Relaxed crystal structures

In3GaS4 (R3m), relaxed in r2SCAN+rVV10:
{"group": "R3m", "cell": {"a": 7.609, "c": 24.031}, "sites": [["Ga", "3a", 0, 0, 0.0512], ["Ga", "3a", 0, 0, 0.9467], ["In", "9b", 0.5038, 0.4962, 0.0563], ["In", "9b", 0.5039, 0.4961, 0.9413], ["S", "9b", 0.1555, 0.8445, 0.0997], ["S", "9b", 0.1557, 0.8443, 0.8983], ["S", "3a", 0, 0, 0.7762], ["S", "3a", 0, 0, 0.5538]]}

TlAg4In3S8 (P-4m2), relaxed in r2SCAN+rVV10:
{"group": "P-4m2", "cell": {"a": 8.047, "c": 6.037}, "sites": [["Tl", "1a", 0, 0, 0], ["In", "1b", 0.5, 0.5, 0], ["In", "2g", 0, 0.5, -0.0033], ["Ag", "4i", 0.2534, 0.2534, 0.5], ["S", "4j", 0.2553, 0, 0.2518], ["S", "4k", 0.2494, 0.5, 0.2395]]}

AgHgInS3 (C2221), relaxed in r2SCAN+rVV10:
{"group": "C222_1", "cell": {"a": 17.005, "b": 5.692, "c": 6.011}, "sites": [["Hg", "4a", 0.6995, 0, 0], ["Ag", "4a", 0.0894, 0, 0], ["In", "4a", 0.4189, 0, 0], ["S", "4b", 0, 0.7461, 0.25], ["S", "8c", 0.8319, 0.228, 0.2088]]}

AgHgInS3 (C2221), relaxed in r2SCAN+rVV10:
{"group": "C222_1", "cell": {"a": 17.095, "b": 5.881, "c": 5.871}, "sites": [["Hg", "4a", 0.7351, 0, 0], ["Ag", "4a", 0.0815, 0, 0], ["In", "4a", 0.4176, 0, 0], ["S", "4b", 0, 0.7396, 0.25], ["S", "8c", 0.8361, 0.2407, 0.232]]}

TlAg3In2S6 (C222), relaxed in r2SCAN+rVV10:
{"group": "C222", "cell": {"a": 17.079, "b": 5.863, "c": 5.884}, "sites": [["Tl", "2a", 0, 0, 0], ["Ag", "2c", 0.5, 0, 0.5], ["Ag", "4e", 0.3285, 0, 0], ["In", "4f", 0.1657, 0, 0.5], ["S", "8l", 0.0862, 0.2505, 0.2513], ["S", "4k", 0.25, 0.25, 0.7355]]}
